Relaxed surfaces of AlCu3 (C2/m)

Miller indices refer to the conventional cell with roughly a = 12.9 Å, b = 5.1 Å, c = 4.5 Å, beta = 103.3°. A slab's termination, or an adsorbate's site, needn't be the most stable one. Unless it was free, the lattice is the bulk crystal's, which may come from another functional.

A (100) slab (6 Al and 18 Cu atoms), relaxed in r2SCAN with the first 8 atoms held:
24
Lattice="4.468 0 0 0 5.1492 0 0 0 24.6213" pbc="T T F"
Cu 2.974 0 11.268
Cu 0.74 1.281 11.268
Al 2.974 2.575 11.268
Cu 0.74 3.868 11.268
Al 4.463 0 13.378
Cu 2.219 1.288 13.353
Cu 0.004 2.575 13.367
Cu 2.219 3.861 13.353
Al 2.972 2.575 7.01
Cu 2.977 0 7.102
Cu 0.738 1.291 7.095
Cu 0.738 3.858 7.095
Al 1.487 0 9.156
Cu 3.731 1.297 9.185
Cu 1.498 2.575 9.188
Cu 3.731 3.852 9.185
Cu 2.979 0 15.434
Cu 0.749 1.275 15.463
Al 2.975 2.575 15.453
Cu 0.749 3.874 15.463
Cu 2.228 1.285 17.533
Cu 4.456 2.575 17.531
Cu 2.228 3.864 17.533
Al 4.448 0 17.628

A (100) slab (6 Al and 18 Cu atoms), relaxed in r2SCAN:
24
Lattice="4.468 0 0 0 5.1492 0 0 0 24.6424" pbc="T T F"
Al 1.501 0 6.997
Cu 3.733 1.281 7.115
Cu 1.495 2.575 7.103
Cu 3.733 3.868 7.115
Cu 2.977 0 9.203
Cu 0.75 1.273 9.18
Al 2.989 2.575 9.174
Cu 0.75 3.876 9.18
Al 4.465 0 11.29
Cu 2.223 1.291 11.266
Cu 0.008 2.575 11.268
Cu 2.223 3.858 11.266
Cu 2.967 0 13.375
Cu 0.751 1.283 13.376
Al 2.977 2.575 13.352
Cu 0.751 3.866 13.376
Cu 4.466 2.575 15.44
Al 4.453 0 15.468
Cu 2.224 1.302 15.463
Cu 2.224 3.847 15.463
Cu 1.479 0 17.54
Cu 3.71 1.294 17.528
Cu 3.71 3.856 17.528
Al 1.473 2.575 17.645

A (20-1) slab (9 Al and 27 Cu atoms), relaxed in r2SCAN with the first 12 atoms held:
36
Lattice="5.1492 0 0 -2.5746 6.9513 0 0 0 24.6774" pbc="T T F"
Al 0 1.858 11.112
Cu 2.575 1.872 11.108
Cu -1.281 4.084 11.34
Cu 1.281 4.084 11.34
Al 0 6.31 11.569
Cu 2.575 6.295 11.573
Cu 1.288 0.921 13.15
Cu 3.861 0.921 13.15
Cu 0 3.128 13.36
Al 2.575 3.128 13.36
Cu -1.288 5.335 13.569
Cu 1.288 5.335 13.569
Al 0 3.841 7.096
Cu 2.575 3.83 7.141
Cu -1.296 6.009 7.316
Cu 1.296 6.009 7.316
Cu 0 1.265 7.547
Al 2.575 1.253 7.484
Cu 1.286 2.823 9.101
Cu 3.863 2.823 9.101
Al 2.575 5.047 9.335
Cu 0 5.047 9.367
Cu 1.291 0.3 9.54
Cu 3.858 0.3 9.54
Cu 0 6.922 15.12
Al 2.575 6.895 15.166
Cu 1.288 2.156 15.343
Cu 3.861 2.156 15.343
Al 0 4.413 15.615
Cu 2.575 4.391 15.617
Cu -1.297 5.957 17.165
Cu 1.297 5.957 17.165
Cu 0 1.207 17.386
Al 2.575 1.175 17.457
Cu 1.291 3.384 17.514
Cu 3.858 3.384 17.514

A (221) slab (18 Al and 54 Cu atoms), relaxed in r2SCAN:
72
Lattice="6.9523 0 0 0.013 10.3133 0 0 0 24.6831" pbc="T T F"
Al 3.121 0.018 7.092
Cu 3.13 2.59 7.162
Al 0.939 3.885 7.22
Cu 3.138 5.188 7.162
Cu 3.134 7.762 7.157
Cu 0.955 1.301 7.334
Cu 0.961 6.462 7.308
Cu 0.953 9.044 7.303
Cu 5.698 0.008 7.535
Cu 5.705 2.581 7.525
Cu 5.729 5.166 7.545
Al 5.718 7.739 7.469
Cu 4.113 1.287 9.076
Al 4.164 3.883 9.065
Cu 4.141 6.457 9.075
Cu 4.156 9.044 9.089
Al 1.91 7.746 9.318
Cu 1.91 0.012 9.369
Cu 1.908 2.592 9.361
Cu 1.915 5.158 9.356
Al 6.637 1.295 9.521
Cu 6.659 6.445 9.545
Cu 6.694 3.89 9.553
Cu 6.679 9.035 9.554
Cu 5.068 0.005 11.099
Cu 5.095 2.597 11.088
Cu 5.081 5.158 11.092
Al 5.107 7.744 11.091
Al 2.875 1.299 11.344
Cu 2.875 3.88 11.335
Cu 2.883 6.458 11.324
Cu 2.888 9.026 11.343
Cu 0.642 0 11.563
Cu 0.671 2.589 11.572
Al 0.657 5.161 11.571
Cu 0.682 7.755 11.563
Al 6.037 1.303 13.112
Cu 6.023 3.874 13.111
Cu 6.051 6.463 13.12
Cu 6.025 9.022 13.121
Cu 3.818 2.584 13.348
Al 3.818 5.165 13.339
Cu 3.818 7.751 13.34
Cu 3.81 0.006 13.359
Cu 1.612 1.306 13.591
Cu 1.598 3.866 13.595
Cu 1.626 6.458 13.584
Al 1.599 9.033 13.592
Cu 0.034 0.019 15.138
Cu 6.952 2.574 15.13
Cu 0.027 7.742 15.129
Al 0.056 5.169 15.162
Cu 4.778 1.306 15.327
Cu 4.786 3.872 15.322
Cu 4.783 6.451 15.315
Al 4.796 9.03 15.365
Cu 2.553 0.006 15.608
Al 2.53 2.581 15.618
Cu 2.581 5.177 15.607
Cu 2.55 7.732 15.594
Cu 0.965 1.298 17.138
Cu 0.995 6.456 17.148
Cu 0.989 3.883 17.158
Al 0.989 9.038 17.214
Cu 5.738 5.162 17.35
Cu 5.732 0.002 17.375
Cu 5.754 7.733 17.381
Cu 3.556 1.276 17.521
Al 5.754 2.578 17.463
Cu 3.564 3.873 17.521
Cu 3.573 9.015 17.526
Al 3.572 6.445 17.591

A (001) slab (18 Al and 54 Cu atoms), relaxed in r2SCAN:
72
Lattice="5.1492 0 0 0 12.916 0 0 0 27.1804" pbc="T T F"
Cu 1.28 0.537 7.288
Cu 3.869 0.537 7.288
Cu 1.3 2.925 8.084
Cu 3.85 2.925 8.084
Cu 1.272 9.375 8.146
Cu 3.877 9.375 8.146
Cu 0 11.548 8.24
Al 2.575 11.514 8.198
Al 0 5.062 8.251
Cu 2.575 5.067 8.318
Cu 0 7.446 9.129
Al 2.575 7.482 9.148
Al 0 1.088 9.316
Cu 2.575 1.064 9.307
Al 0 9.885 10.217
Cu 0 3.439 10.301
Al 2.575 3.437 10.251
Cu 2.575 9.897 10.266
Cu 1.282 5.652 10.44
Cu 3.867 5.652 10.44
Cu 1.286 12.097 10.449
Cu 3.864 12.097 10.449
Cu 1.281 8.002 11.376
Cu 3.868 8.002 11.376
Cu 1.296 1.552 11.458
Cu 3.853 1.552 11.458
Cu 1.291 3.938 12.407
Cu 3.858 3.938 12.407
Cu 1.282 10.384 12.377
Cu 3.867 10.384 12.377
Al 0 6.128 12.61
Cu 2.575 6.141 12.594
Cu 0 12.596 12.63
Al 2.575 12.584 12.624
Al 0 2.076 13.621
Cu 2.575 2.073 13.618
Cu 0 8.518 13.563
Al 2.575 8.515 13.559
Cu 0 4.451 14.587
Al 2.575 4.464 14.57
Al 0 10.923 14.556
Cu 2.575 10.911 14.55
Cu 1.293 0.207 14.803
Cu 3.857 0.207 14.803
Cu 1.284 6.654 14.773
Cu 3.865 6.654 14.773
Cu 1.279 9.039 15.722
Cu 3.871 9.039 15.722
Cu 1.294 2.59 15.805
Cu 3.855 2.59 15.805
Cu 1.293 4.939 16.74
Cu 3.856 4.939 16.74
Cu 1.289 11.411 16.732
Cu 3.86 11.411 16.732
Cu 0 0.694 16.915
Al 0 7.155 16.929
Cu 2.575 7.152 16.879
Al 2.575 0.706 16.964
Cu 0 9.528 17.873
Al 2.575 9.504 17.864
Al 0 3.109 18.032
Cu 2.575 3.145 18.051
Cu 0 5.525 18.863
Al 2.575 5.529 18.929
Cu 2.575 11.959 18.94
Cu 1.302 1.217 19.034
Cu 3.847 1.217 19.034
Al 0 11.993 18.982
Cu 1.275 7.666 19.096
Cu 3.874 7.666 19.096
Cu 1.295 10.055 19.893
Cu 3.855 10.055 19.893
